Relaxed point defects in MgSiN2 (Pna21)

Each is one defect in a periodic cell, named by the atoms that it adds and removes. Nearby atoms may have rearranged, and its site needn't be the most stable one. Unless it was free, the lattice is the bulk crystal's, which may come from another functional.

Mg in place of one N atom (Mg17N31Si16, charge +4, atomic moments summing to 0.4 μB), loosely relaxed in r2SCAN:
64
Lattice="-5.2717 -6.4536 4.9853 5.2717 -6.4536 4.9853 -5.2717 6.4536 4.9853" pbc="T T T"
N 0.623 -2.229 2.04
N -2.008 -0.893 2.041
Si -0.275 -0.856 2.45
Mg -1.338 1.133 3.192
N -2.834 -2.537 4.2
N -0.268 -0.497 4.186
N -3.13 1.077 4.433
N -3.177 -5.408 4.54
N -0.577 -4.159 4.476
N 2.067 -5.416 4.653
Si 0.329 -5.558 4.936
Si -2.256 -3.982 4.933
Mg 0.452 -2.368 4.919
Si -4.838 0.882 4.914
Mg -4.777 4.065 4.915
Si -4.848 -5.617 4.986
Si 3.033 -3.989 5.034
Mg -2.197 -0.774 4.985
Si -2.253 2.518 5.068
N 0.042 -5.767 6.629
N -5.014 -5.772 6.744
N -2.46 -3.781 6.689
N -4.924 0.641 6.663
N 3.033 -3.871 6.808
Mg -5.359 -3.666 6.828
N -2.366 2.605 6.778
N 0.631 -2.219 7.046
N -7.29 -1.018 6.985
N 0.599 -8.601 7.086
N -2.092 -7.46 7.051
Mg 1.922 -5.698 7.089
N -1.995 -0.932 7.056
Si -0.438 -7.198 7.447
Mg -3.058 -5.646 7.445
Mg -0.451 -3.962 7.432
Mg -5.685 2.49 7.367
Si -2.982 -8.871 7.525
Si 2.338 -8.792 7.456
Si -0.269 -0.779 7.503
Si -5.738 -0.576 7.494
Mg -3.047 0.825 7.509
Si -2.749 -2.364 7.554
N -0.249 -6.96 9.158
N -2.875 -2.56 9.225
N -5.499 -0.578 9.167
N -0.213 -0.569 9.224
N -2.871 -9.04 9.258
Mg 0.464 -8.804 9.344
N -8.115 -2.54 9.252
N -3.153 -5.409 9.534
N -0.533 -4.159 9.528
N -0.508 -10.596 9.603
N -5.798 -4.163 9.6
Mg -2.155 -7.208 9.885
Mg -2.124 -0.745 9.91
Si -4.804 -5.593 10.02
Si -2.219 -4.014 9.984
Mg -4.808 -2.382 9.951
Mg -7.451 -0.741 9.96
N -4.937 -5.825 11.721
N -2.35 -3.774 11.693
Mg -5.688 -4.029 12.34
Mg -3.043 -5.594 12.414
Si -2.953 -8.881 12.513

Mg in place of one N atom (Mg17N31Si16, charge -2, atomic moments summing to 0.4 μB), loosely relaxed in r2SCAN:
64
Lattice="-5.2717 -6.4536 4.9853 5.2717 -6.4536 4.9853 -5.2717 6.4536 4.9853" pbc="T T T"
N 0.568 -2.214 2.009
N -2.06 -0.974 2.1
Si -0.339 -0.796 2.441
N -0.049 -0.589 4.145
N -2.849 -2.509 4.302
N -0.568 -4.192 4.508
N -3.257 1.015 4.46
N -3.261 -5.354 4.563
N 2.017 -5.448 4.6
Mg -1.947 -0.588 4.685
Si -4.952 -5.629 4.93
Mg -4.852 4.046 4.909
Si 0.318 -5.612 5.029
Si 2.978 -4.026 4.975
Mg 0.439 -2.428 4.961
Si -4.91 0.798 4.995
Si -2.326 2.401 5.008
Si -2.24 -3.998 5.07
Mg -3.697 -1.269 6.258
N -5.105 -5.839 6.632
N 2.885 -3.799 6.698
N -4.935 0.461 6.725
N -2.476 2.644 6.722
N 0.281 -5.819 6.753
N -2.174 -3.998 6.773
N -1.896 -0.589 6.755
N -2.087 -7.433 7.032
N 0.551 -2.224 7.036
N 0.567 -8.699 7.11
N -7.484 -0.908 7.128
Mg 2.203 -5.62 7.342
Mg -5.696 -3.878 7.439
Si -0.352 -0.731 7.398
Mg -5.633 2.375 7.398
Si 2.297 -8.853 7.534
Si -3.03 -8.831 7.484
Si -0.393 -7.23 7.466
Mg -3.174 -5.643 7.453
Mg -0.387 -4.012 7.53
Mg -3.03 0.877 7.538
Si -5.777 -1.078 7.624
Si -3.437 -3.081 7.665
N -2.904 -9.043 9.211
N -0.284 -7.051 9.191
N -8.197 -2.624 9.223
N -0.247 -0.622 9.156
N -0.702 -10.789 9.326
N -2.828 -2.636 9.341
N -5.634 -0.555 9.336
Mg 0.302 -9.05 9.505
N -3.112 -5.439 9.577
N -0.536 -4.22 9.638
N -5.917 -4.319 9.698
Mg -4.867 -2.439 9.81
Mg -7.552 -0.755 9.924
Mg -2.189 -0.806 9.856
Mg -2.165 -7.254 10.027
Si -4.793 -5.627 10
Si -2.221 -4.034 10.081
N -4.799 -5.82 11.707
N -2.303 -3.823 11.808
Mg -5.77 -4.103 12.181
Si -3.038 -8.837 12.479
Mg -3.019 -5.584 12.504

Mg in place of one N atom (Mg17N31Si16, charge -4, atomic moments summing to 0.4 μB), loosely relaxed in r2SCAN:
64
Lattice="-5.2717 -6.4536 4.9853 5.2717 -6.4536 4.9853 -5.2717 6.4536 4.9853" pbc="T T T"
N 0.595 -2.218 2.037
N -2.053 -1.034 2.007
Si -0.373 -0.834 2.461
N -2.849 -2.59 4.206
N -0.167 -0.628 4.186
N -3.152 1.027 4.373
N -0.567 -4.212 4.5
N 2.02 -5.452 4.576
N -3.266 -5.386 4.568
Mg -2.074 -0.72 4.83
Mg 0.46 -2.439 4.95
Si -4.819 0.912 4.93
Mg -4.901 4.016 4.934
Si 0.302 -5.671 4.97
Si -4.953 -5.639 4.962
Si -2.247 -4.013 5.028
Si 2.974 -4.026 5
Mg -4.895 -2.543 4.952
Si -2.261 2.408 4.981
N -4.709 0.923 6.608
N -5.107 -5.891 6.66
N 0.271 -5.825 6.705
N -2.211 -3.93 6.718
N 2.759 -3.86 6.699
Mg -3.876 -0.884 6.694
N -2.286 2.776 6.684
N -1.933 -0.501 6.897
N 0.59 -8.672 7.017
N -2.078 -7.379 7.046
N 0.5 -2.209 7.017
N -7.562 -0.958 7.202
Mg 2.189 -5.703 7.302
Mg -3.159 -5.601 7.434
Mg -0.408 -4.007 7.423
Si -0.353 -0.708 7.426
Mg -5.663 2.424 7.424
Si 2.28 -8.884 7.466
Si -2.984 -8.787 7.481
Si -0.364 -7.229 7.462
Mg -5.77 -4.041 7.491
Si -3.549 -3.026 7.548
Si -5.886 -1.546 7.641
Mg -2.926 1.142 7.556
N -2.882 -9.038 9.21
N -0.189 -7.01 9.175
N -8.273 -2.659 9.249
N -0.235 -0.627 9.178
N -2.867 -2.701 9.284
N -5.663 -0.615 9.315
N -0.68 -10.768 9.376
N -0.566 -4.209 9.463
N -3.117 -5.523 9.558
N -5.859 -4.342 9.659
Mg -2.231 -0.847 9.702
Mg -4.854 -2.461 9.809
Mg -7.561 -0.79 9.895
Si -4.804 -5.671 10.001
Si -2.221 -4.082 9.996
Mg -2.013 -7.286 10.122
N -4.795 -5.81 11.718
N -2.308 -3.862 11.737
Mg -5.652 -4.035 12.269
Si -3.095 -8.878 12.505
Mg -2.991 -5.612 12.502

Mg in place of one Si atom (Mg17N32Si15, charge -1, atomic moments summing to 0.7 μB), loosely relaxed in r2SCAN:
64
Lattice="-5.2717 -6.4536 4.9853 5.2717 -6.4536 4.9853 -5.2717 6.4536 4.9853" pbc="T T T"
N 0.557 -2.201 2.06
N -2.068 -1 2.068
Si -0.378 -0.766 2.539
N -2.872 -2.619 4.218
N -0.288 -0.638 4.285
N -2.949 -5.465 4.448
N 2.07 -5.464 4.55
N -0.488 -4.192 4.544
N -3.222 1.012 4.528
Mg -4.87 -5.643 4.947
Mg -4.795 -2.418 4.935
Mg 0.427 -2.407 4.942
Mg -2.214 -0.791 4.911
Mg -4.842 4.014 4.939
Si 0.384 -5.643 4.986
Si -2.199 -4.044 4.965
Si 2.953 -4.018 4.999
Si -4.904 0.812 4.985
Si -2.282 2.42 4.991
N 0.252 -5.842 6.715
N -2.353 -3.836 6.7
N 2.863 -3.845 6.728
N -5.016 0.616 6.716
N -2.423 2.611 6.717
N -5.036 -5.78 6.913
N 0.586 -8.673 7.021
N -2.052 -7.469 7.045
N -4.699 -2.23 7.031
N 0.59 -2.234 6.986
N -7.316 -1.024 7.012
N -2.095 -1.012 6.977
Mg 2.196 -5.666 7.408
Mg -3.095 -5.644 7.4
Mg -5.741 -4.005 7.447
Mg -0.431 -4.012 7.414
Mg -3.074 0.776 7.432
Mg -5.716 2.439 7.426
Si -3.033 -8.861 7.466
Si 2.274 -8.874 7.478
Si -0.363 -7.269 7.479
Si -3.006 -2.425 7.463
Si -0.4 -0.855 7.478
Si -5.636 -0.817 7.476
N -2.945 -9.049 9.2
N -0.244 -7.069 9.208
N -8.168 -2.608 9.209
N -2.919 -2.639 9.192
N -0.36 -0.799 9.151
N -5.497 -0.622 9.205
N -0.703 -10.446 9.432
N -3.214 -5.466 9.545
N -0.582 -4.243 9.519
N -5.86 -4.222 9.573
Mg -2.183 -7.249 9.901
Mg -4.82 -2.44 9.907
Mg -7.437 -0.799 9.908
Mg -2.182 -0.826 9.925
Si -4.915 -5.656 9.987
Si -2.272 -4.044 9.963
N -5.028 -5.852 11.723
N -2.372 -3.834 11.687
Mg -3.069 -5.671 12.39
Mg -5.733 -4.015 12.364
Si -3.018 -8.866 12.461

Si in place of one N atom (Mg16N31Si17, charge +1), loosely relaxed in r2SCAN:
64
Lattice="-5.2717 -6.4536 4.9853 5.2717 -6.4536 4.9853 -5.2717 6.4536 4.9853" pbc="T T T"
N -2.022 -0.969 1.993
N 0.58 -2.182 2.053
Si -0.354 -0.766 2.492
N -2.784 -2.586 4.164
N -0.239 -0.576 4.216
N 2.038 -5.458 4.539
N -0.542 -4.213 4.49
N -3.193 0.955 4.543
N -3.204 -5.359 4.601
Mg 0.446 -2.412 4.908
Si -4.877 0.729 4.941
Si -4.887 -5.588 4.99
Si 0.362 -5.595 5.021
Si -2.21 -3.983 4.994
Si 2.999 -4.03 4.952
Mg -2.15 -0.808 4.972
Si -2.293 2.402 4.985
Mg -4.816 4.009 4.967
Si -4.601 -1.82 6.578
N -5.019 -5.769 6.722
N 0.289 -5.802 6.731
N -2.245 -3.818 6.743
N 2.887 -3.817 6.691
N -4.942 0.272 6.694
N -2.474 2.595 6.708
N -2.075 -7.454 6.999
N 0.563 -2.252 7.019
N 0.599 -8.679 7.07
N -1.887 -0.923 7.092
Si 2.358 -8.842 7.441
Si -0.397 -7.22 7.414
Mg 2.216 -5.671 7.404
Mg -3.06 -5.615 7.4
Mg -5.658 2.449 7.385
Si -3.015 -8.848 7.484
Mg -5.798 -4.027 7.461
Mg -0.362 -4.041 7.499
Si -0.231 -0.773 7.496
Mg -3.039 0.751 7.461
Si -2.715 -2.366 7.557
Si -5.996 -0.735 7.727
N -0.331 -7.03 9.118
N -2.886 -9.043 9.206
N -8.179 -2.643 9.198
N -0.106 -0.613 9.227
Mg 0.412 -8.974 9.282
N -2.764 -2.584 9.271
N -0.633 -10.749 9.384
N -5.671 -0.563 9.371
N -3.186 -5.414 9.491
N -0.511 -4.264 9.641
N -5.837 -4.188 9.568
Mg -4.77 -2.38 9.897
Mg -2.081 -0.73 9.89
Mg -2.2 -7.234 9.955
Si -4.862 -5.622 9.958
Si -2.219 -4.056 10.002
Mg -7.63 -0.785 9.962
N -4.957 -5.807 11.676
N -2.324 -3.845 11.71
N -2.304 -7.33 12.117
Mg -5.792 -4.059 12.229
Si -3.06 -8.879 12.47
Mg -3.153 -5.518 12.494

Si in place of one N atom (Mg16N31Si17, charge +3), loosely relaxed in r2SCAN:
64
Lattice="-5.2717 -6.4536 4.9853 5.2717 -6.4536 4.9853 -5.2717 6.4536 4.9853" pbc="T T T"
N -2.024 -0.982 1.991
N 0.581 -2.208 2.056
Si -0.352 -0.792 2.495
N -2.713 -2.623 4.159
N -0.247 -0.606 4.216
N -3.209 0.986 4.539
N 2.04 -5.493 4.619
N -3.23 -5.396 4.57
N -0.536 -4.293 4.557
Mg 0.414 -2.44 4.937
Mg -2.139 -0.788 4.942
Si -4.907 -5.649 5.011
Si -2.205 -4.055 4.978
Si 2.978 -4.045 5.019
Si -4.868 0.855 4.962
Si -2.295 2.423 4.997
Mg -4.834 3.999 4.961
Si 0.371 -5.677 5.076
Si -4.67 -1.35 6.221
N -5.004 -5.804 6.736
N -2.316 -3.852 6.707
N 2.907 -3.797 6.745
N -4.962 0.44 6.744
N -2.47 2.592 6.724
N 0.285 -5.893 6.821
N 0.53 -2.271 7.039
N 0.608 -8.746 7.142
N -2.037 -7.473 7.148
N -1.955 -0.927 7.075
Si 2.4 -8.857 7.43
Mg 2.246 -5.667 7.401
Mg -3.079 -5.647 7.441
Mg -0.389 -4.062 7.429
Si -2.74 -2.393 7.43
Mg -5.678 2.454 7.449
Si -3.031 -8.886 7.534
Si -0.357 -7.32 7.522
Mg -5.765 -4.053 7.471
Si -0.273 -0.799 7.511
Mg -3.03 0.799 7.533
Si -6.053 -0.698 7.709
N -2.926 -2.61 9.138
Mg 0.565 -9.234 9.199
N -2.923 -9.09 9.247
N -8.188 -2.617 9.233
N -0.182 -0.639 9.236
N -5.641 -0.64 9.343
N -0.184 -7.212 9.437
N -0.641 -10.762 9.469
N -3.217 -5.449 9.507
N -0.583 -4.276 9.525
N -5.852 -4.203 9.574
Si -2.284 -4.064 9.937
Mg -2.137 -0.788 9.883
Mg -2.279 -7.271 9.963
Si -4.896 -5.651 9.963
Mg -4.825 -2.433 9.98
Mg -7.603 -0.803 10.038
N -2.318 -3.837 11.649
N -5.008 -5.838 11.682
N -2.345 -7.324 12.107
Mg -5.832 -4.114 12.246
Mg -3.186 -5.521 12.449
Si -3.086 -8.872 12.503

Si in place of one N atom (Mg16N31Si17, charge +5), loosely relaxed in r2SCAN:
64
Lattice="-5.2717 -6.4536 4.9853 5.2717 -6.4536 4.9853 -5.2717 6.4536 4.9853" pbc="T T T"
Si -0.193 -0.43 1.331
N -1.899 -0.868 1.963
N 0.423 -1.984 2.172
Si -0.934 -1.507 3.334
N -2.443 -2.387 4.009
N -3.125 -5.301 4.337
N -0.462 -4.161 4.494
N -3.229 1.057 4.503
N 2.106 -5.408 4.566
N -0.354 -0.707 4.685
Mg -4.74 3.862 4.652
Si -2.131 -3.976 4.897
Mg -4.842 -2.412 4.91
Si -4.904 0.799 4.946
Si 0.419 -5.618 4.969
Si 3.042 -4.001 4.957
Si -2.306 2.435 5.018
Mg 0.622 -2.528 5.238
Mg -2.371 -0.629 5.262
N -2.398 -3.814 6.612
N 0.25 -5.805 6.683
N 2.954 -3.818 6.692
N -4.983 0.585 6.666
N -2.569 2.686 6.722
N 0.604 -8.61 6.965
N -2.088 -7.404 7.017
N -4.688 -2.249 6.991
N -7.288 -1.014 6.996
Si 2.252 -8.849 7.289
N 0.593 -2.267 7.277
N -2.087 -0.967 7.271
Mg -5.642 2.38 7.325
Si -0.37 -7.208 7.449
Mg -3.088 -5.642 7.449
Mg 2.168 -5.592 7.393
Mg -0.5 -4.08 7.423
Si -3.044 -8.772 7.531
Mg -5.716 -4.027 7.465
Si -3.041 -2.46 7.484
Si -5.611 -0.814 7.451
Mg -3.144 0.889 7.509
Si -0.393 -0.9 7.567
N -2.906 -9.025 9.225
N -0.212 -7.087 9.169
N -2.946 -2.691 9.187
N -8.029 -2.561 9.226
N -5.465 -0.578 9.169
N -0.562 -10.587 9.364
N -0.612 -4.273 9.495
N -0.204 -0.571 9.487
N -3.255 -5.512 9.634
N -5.852 -4.285 9.715
Mg -2.36 -0.801 9.655
Mg -2.125 -7.263 9.892
Si -2.277 -4.064 9.948
Mg -4.876 -2.42 9.851
Mg -7.406 -0.707 9.879
Si -4.904 -5.662 10.15
N -2.315 -3.795 11.65
N -4.981 -5.805 12.103
Mg -2.862 -5.656 12.231
Mg -5.858 -3.827 12.208
Si -2.894 -8.858 12.503
Si -4.797 -5.425 14.064

Si in place of one N atom (Mg16N31Si17, charge +7), loosely relaxed in r2SCAN:
64
Lattice="-5.2717 -6.4536 4.9853 5.2717 -6.4536 4.9853 -5.2717 6.4536 4.9853" pbc="T T T"
N 0.627 -2.119 2.064
Si -0.505 -1.042 2.658
N -2.774 -2.578 4.135
N -0.244 -0.544 4.216
N -3.127 -5.487 4.325
N 2.154 -5.562 4.705
N -0.542 -4.224 4.667
N -3.182 0.987 4.755
Si 0.338 -5.674 4.95
Si -2.297 -4.063 4.881
Si 3.11 -4.038 4.902
Mg 0.518 -2.426 4.932
Mg -4.723 -2.456 4.952
Mg -2.214 -0.781 4.951
Mg -4.819 4.016 5.004
Si -4.903 0.725 5.112
Si -2.186 2.393 5.095
Si 2.312 -5.804 6.51
N -2.641 -3.967 6.596
N 2.91 -4.106 6.728
N 0.557 -5.829 6.78
N -5.047 0.639 6.819
N -2.354 2.652 6.787
N 3.215 -7.258 6.889
N 0.643 -8.647 6.991
N 0.643 -2.354 7.007
N -4.709 -2.199 7.032
N -7.267 -1.078 6.995
N -2.007 -1.116 7.04
N -1.957 -7.414 7.053
Mg -0.716 -3.937 7.067
Mg -3.031 0.753 7.258
Si 2.27 -8.897 7.424
Si -3.062 -2.487 7.432
Si -0.314 -0.926 7.426
Si -2.91 -8.82 7.519
Si -5.62 -0.818 7.523
Mg -5.661 2.434 7.506
Si -0.263 -7.289 7.552
Mg -2.928 -5.715 7.59
Mg -5.746 -3.85 7.58
Mg 1.281 -4.368 8.293
N -2.875 -2.722 9.126
N -2.856 -9.095 9.238
N -8.168 -2.735 9.162
N -0.162 -0.694 9.168
N -0.175 -7.12 9.258
N -5.526 -0.64 9.256
N -0.486 -4.293 9.401
N -0.494 -10.708 9.492
Mg -2.092 -0.954 9.549
N -3.141 -5.509 9.637
N -5.78 -4.219 9.622
Mg -2.093 -7.309 9.912
Si -2.17 -4.055 9.922
Mg -4.745 -2.422 9.915
Mg -7.466 -0.84 9.901
Si -4.836 -5.615 10.04
N -2.224 -3.748 11.636
N -4.969 -5.883 11.782
Mg -2.905 -5.663 12.168
Mg -5.669 -3.947 12.263
Si -2.95 -8.816 12.447
Si -4.791 -5.615 14.269

Si in place of one N atom (Mg16N31Si17, charge -1), loosely relaxed in r2SCAN:
64
Lattice="-5.2717 -6.4536 4.9853 5.2717 -6.4536 4.9853 -5.2717 6.4536 4.9853" pbc="T T T"
N -2.039 -0.971 2.005
N 0.58 -2.203 2.064
Si -0.361 -0.807 2.493
N -2.797 -2.587 4.157
N -0.254 -0.589 4.225
N 2.046 -5.445 4.523
N -0.525 -4.172 4.513
N -3.193 -5.357 4.616
N -3.215 0.98 4.555
Mg 0.473 -2.401 4.942
Si -4.891 -5.592 4.984
Si 0.367 -5.593 4.987
Si -2.195 -3.969 5.012
Si 3.012 -4.04 4.952
Mg -2.202 -0.81 4.997
Si -4.917 0.819 4.992
Si -2.302 2.402 5.032
Mg -4.803 4.018 4.952
N -5.022 -5.857 6.702
N 0.272 -5.821 6.698
N 2.833 -3.869 6.696
N -2.137 -3.811 6.735
N -5.085 0.728 6.722
N -2.461 2.611 6.739
Si -4.776 -2.408 6.835
N -2.082 -7.439 6.997
N 0.613 -2.215 7.03
N 0.575 -8.666 7.069
N -7.474 -0.88 7.103
N -1.909 -0.917 7.081
Si 2.309 -8.842 7.431
Si -0.4 -7.217 7.431
Mg 2.147 -5.705 7.415
Mg -3.072 -5.555 7.364
Mg -3.132 0.76 7.43
Mg -5.714 2.507 7.437
Si -3.01 -8.841 7.493
Mg -0.301 -4.018 7.454
Si -2.755 -2.388 7.527
Si -0.245 -0.777 7.504
Si -5.779 -0.656 7.524
Mg -5.91 -4.293 7.609
N -0.299 -6.995 9.143
N -2.865 -9.026 9.221
N -8.142 -2.638 9.205
N -0.117 -0.619 9.227
N -0.642 -10.773 9.342
N -2.731 -2.543 9.271
N -5.614 -0.516 9.257
Mg 0.41 -8.939 9.415
N -3.195 -5.396 9.478
N -0.533 -4.205 9.52
N -5.873 -4.265 9.688
Mg -4.8 -2.407 9.662
Mg -7.524 -0.771 9.901
Mg -2.092 -0.717 9.881
Mg -2.168 -7.212 9.962
Si -4.852 -5.651 9.999
Si -2.214 -4.015 9.972
N -4.904 -5.834 11.709
N -2.355 -3.825 11.689
Mg -5.76 -4.055 12.207
Si -2.987 -8.852 12.464
Mg -3.079 -5.549 12.494

Si in place of one N atom (Mg16N31Si17, charge -3), loosely relaxed in r2SCAN:
64
Lattice="-5.2717 -6.4536 4.9853 5.2717 -6.4536 4.9853 -5.2717 6.4536 4.9853" pbc="T T T"
N 0.552 -2.181 2.048
N -2.051 -0.974 2.032
Si -0.373 -0.764 2.513
N -2.789 -2.603 4.192
N -0.189 -0.585 4.256
N 2.025 -5.47 4.414
N -3.2 -5.369 4.603
N -0.529 -4.188 4.558
N -3.353 0.764 4.836
Si -2.233 2.226 4.763
Si 2.983 -4.052 4.851
Mg 0.509 -2.429 4.95
Si -4.905 -5.596 4.979
Si 0.391 -5.613 5.005
Si -2.205 -3.996 5.036
Mg -2.147 -0.837 5.003
Mg -4.784 3.978 4.961
Si -5.026 0.75 5.086
N 2.748 -3.802 6.525
N -2.482 2.605 6.602
N -5.006 -5.84 6.698
N 0.347 -5.828 6.737
N -2.164 -3.852 6.761
N -5.272 0.734 6.807
Si -4.831 -2.455 6.876
N -2.077 -7.428 6.956
N 0.562 -2.245 7.039
N 0.579 -8.639 7.142
N -1.922 -0.959 7.087
N -7.515 -0.91 7.115
Mg -3.192 0.757 7.242
Si -3.007 -8.873 7.386
Mg -3.088 -5.591 7.405
Si 2.298 -8.826 7.465
Si -0.406 -7.207 7.453
Mg -0.312 -4.048 7.473
Si -2.783 -2.41 7.538
Si -0.267 -0.81 7.535
Mg -5.741 2.544 7.484
Mg 2.238 -5.624 7.631
Si -5.835 -0.689 7.577
Mg -6.037 -4.352 7.711
N -2.88 -9.047 9.106
N -0.407 -7.02 9.17
N -8.175 -2.665 9.164
N -0.645 -10.788 9.296
N -2.726 -2.55 9.284
N -0.147 -0.641 9.257
N -5.637 -0.539 9.31
Mg 0.387 -8.945 9.421
N -3.139 -5.437 9.522
N -0.543 -4.228 9.548
Mg -4.775 -2.391 9.715
N -5.656 -4.179 9.925
Mg -7.56 -0.816 9.885
Mg -2.116 -0.703 9.903
Mg -2.225 -7.284 9.975
Si -2.216 -4.021 10
Si -4.791 -5.638 10.063
N -2.38 -3.809 11.712
N -4.876 -5.899 11.763
Mg -5.776 -4.056 12.095
Si -3.025 -8.889 12.431
Mg -3.057 -5.558 12.496

Si in place of one N atom (Mg16N31Si17, charge +2, atomic moments summing to 0.5 μB), loosely relaxed in r2SCAN:
64
Lattice="-5.2717 -6.4536 4.9853 5.2717 -6.4536 4.9853 -5.2717 6.4536 4.9853" pbc="T T T"
N -2.034 -0.989 2.009
N 0.572 -2.199 2.057
Si -0.362 -0.786 2.501
N -2.792 -2.609 4.189
N -0.244 -0.598 4.223
N -0.551 -4.253 4.497
N -3.205 0.952 4.546
N 2.036 -5.481 4.568
N -3.218 -5.391 4.6
Mg 0.427 -2.436 4.922
Si -4.879 0.742 4.947
Si -4.9 -5.618 5.008
Si 0.359 -5.63 5.036
Si -2.215 -4.026 4.991
Si 2.985 -4.043 4.982
Mg -2.145 -0.806 4.957
Si -2.304 2.399 4.994
Mg -4.828 3.998 4.971
Si -4.584 -1.663 6.545
N -5.026 -5.791 6.736
N -2.257 -3.857 6.736
N 2.886 -3.819 6.715
N -4.936 0.272 6.713
N -2.483 2.582 6.719
N 0.279 -5.844 6.754
N -2.076 -7.471 7.046
N 0.538 -2.272 7.034
N 0.587 -8.708 7.104
N -1.915 -0.942 7.086
Mg 2.218 -5.681 7.405
Mg -3.078 -5.641 7.418
Mg -5.672 2.448 7.396
Si -3.029 -8.871 7.504
Si 2.354 -8.858 7.453
Si -0.4 -7.255 7.453
Mg -5.799 -4.05 7.479
Mg -0.364 -4.069 7.494
Si -2.688 -2.41 7.519
Si -0.252 -0.791 7.508
Mg -3.027 0.761 7.492
Si -6.054 -0.719 7.729
N -2.907 -9.071 9.223
N -0.31 -7.092 9.198
N -8.189 -2.644 9.212
N -2.83 -2.608 9.227
N -0.147 -0.628 9.237
Mg 0.431 -9.042 9.251
N -0.633 -10.748 9.436
N -5.666 -0.605 9.361
N -3.207 -5.434 9.501
N -0.539 -4.281 9.629
N -5.851 -4.201 9.577
Mg -2.243 -7.252 9.946
Mg -4.801 -2.413 9.949
Mg -2.111 -0.764 9.904
Si -4.882 -5.641 9.967
Si -2.25 -4.074 9.994
Mg -7.63 -0.806 10
N -4.989 -5.826 11.686
N -2.338 -3.853 11.704
N -2.336 -7.337 12.102
Mg -5.813 -4.083 12.244
Si -3.082 -8.889 12.485
Mg -3.183 -5.527 12.49

Si in place of one N atom (Mg16N31Si17, charge +4, atomic moments summing to 0.6 μB), loosely relaxed in r2SCAN:
64
Lattice="-5.2717 -6.4536 4.9853 5.2717 -6.4536 4.9853 -5.2717 6.4536 4.9853" pbc="T T T"
N -2.031 -0.992 2.028
N 0.588 -2.214 2.05
Si -0.347 -0.806 2.494
N -2.764 -2.621 4.197
N -0.226 -0.614 4.211
N -3.21 1.006 4.523
N 2.036 -5.49 4.633
N -3.233 -5.421 4.562
N -0.556 -4.287 4.571
Mg 0.428 -2.442 4.936
Mg -2.117 -0.774 4.891
Si -4.868 0.91 4.922
Si -4.918 -5.67 4.995
Si -2.233 -4.063 4.987
Si 2.987 -4.049 5.016
Si -2.288 2.435 4.992
Mg -4.827 4.012 4.957
Si 0.375 -5.659 5.09
Si -4.621 -1.232 6.09
N -5.005 -5.829 6.719
N -2.356 -3.859 6.724
N 2.93 -3.799 6.743
N -4.951 0.466 6.731
N -2.464 2.592 6.716
N 0.278 -5.888 6.825
N 0.54 -2.267 7.034
N -2.031 -0.958 7.048
N 0.599 -8.747 7.147
N -2.034 -7.472 7.16
Mg 2.243 -5.662 7.39
Mg -0.392 -4.059 7.416
Si -3.025 -8.892 7.532
Si 2.38 -8.863 7.453
Si -0.355 -7.316 7.516
Mg -3.092 -5.667 7.453
Mg -5.76 -4.11 7.479
Si -2.713 -2.437 7.521
Si -0.303 -0.818 7.5
Mg -5.686 2.49 7.465
Mg -3.013 0.819 7.558
Si -6.017 -0.595 7.727
Mg 0.513 -9.253 9.195
N -2.914 -9.098 9.243
N -8.178 -2.601 9.229
N -2.928 -2.607 9.196
N -0.221 -0.654 9.218
N -5.618 -0.636 9.342
N -0.651 -10.791 9.447
N -0.173 -7.179 9.424
N -3.212 -5.447 9.521
N -0.595 -4.242 9.52
N -5.844 -4.209 9.576
Mg -2.279 -7.273 9.922
Mg -2.147 -0.783 9.931
Si -4.891 -5.659 9.963
Si -2.287 -4.069 9.973
Mg -4.834 -2.441 9.998
Mg -7.589 -0.806 10.058
N -5.021 -5.869 11.68
N -2.328 -3.85 11.685
N -2.246 -7.367 12.06
Mg -5.828 -4.128 12.233
Mg -3.189 -5.557 12.442
Si -3.066 -8.884 12.5

Si in place of one N atom (Mg16N31Si17, charge +6, atomic moments summing to 0.4 μB), loosely relaxed in r2SCAN:
64
Lattice="-5.2717 -6.4536 4.9853 5.2717 -6.4536 4.9853 -5.2717 6.4536 4.9853" pbc="T T T"
N 0.634 -2.132 2.078
Si -0.362 -0.815 2.56
N -2.808 -2.591 4.141
N -0.242 -0.578 4.238
N -3.137 -5.499 4.366
N 2.148 -5.559 4.708
N -0.552 -4.229 4.66
N -3.181 0.984 4.761
Si 0.333 -5.673 4.945
Si -2.306 -4.055 4.889
Si 3.1 -4.034 4.911
Mg 0.499 -2.413 4.892
Mg -2.185 -0.793 4.91
Mg -4.729 -2.449 4.955
Mg -4.816 4.015 5.025
Si -4.904 0.727 5.122
Si -2.17 2.391 5.09
Si 2.308 -5.81 6.52
N -2.63 -3.953 6.601
N 2.904 -4.102 6.733
N 0.547 -5.822 6.782
N -5.047 0.638 6.831
N -2.326 2.652 6.786
N 3.214 -7.254 6.905
N 0.649 -8.641 6.99
N 0.643 -2.357 7.002
N -4.718 -2.219 7.041
N -7.274 -1.073 6.996
N -2.011 -1.108 7.038
N -1.958 -7.41 7.058
Mg -0.715 -3.95 7.057
Mg -3.022 0.755 7.236
Si 2.296 -8.864 7.423
Si -3.058 -2.481 7.433
Si -0.309 -0.913 7.42
Si -2.918 -8.824 7.511
Mg -3.034 -5.729 7.53
Mg -5.683 -3.976 7.521
Si -5.624 -0.829 7.524
Mg -5.668 2.471 7.495
Si -0.268 -7.29 7.553
Mg 1.275 -4.36 8.304
N -2.873 -2.719 9.128
N -2.85 -9.095 9.238
N -8.17 -2.736 9.165
N -0.167 -0.7 9.169
N -0.178 -7.114 9.262
N -5.527 -0.646 9.259
Si 0.471 -12.09 9.433
N -0.484 -4.29 9.416
N -0.5 -10.711 9.518
N -3.144 -5.505 9.609
N -5.779 -4.23 9.599
Mg -2.097 -0.956 9.56
Mg -2.109 -7.292 9.899
Si -2.179 -4.063 9.922
Mg -4.752 -2.443 9.905
Mg -7.462 -0.853 9.911
Si -4.842 -5.639 10.023
N -2.241 -3.752 11.638
N -4.966 -5.886 11.758
Mg -2.934 -5.659 12.196
Mg -5.638 -3.968 12.289
Si -2.943 -8.831 12.441
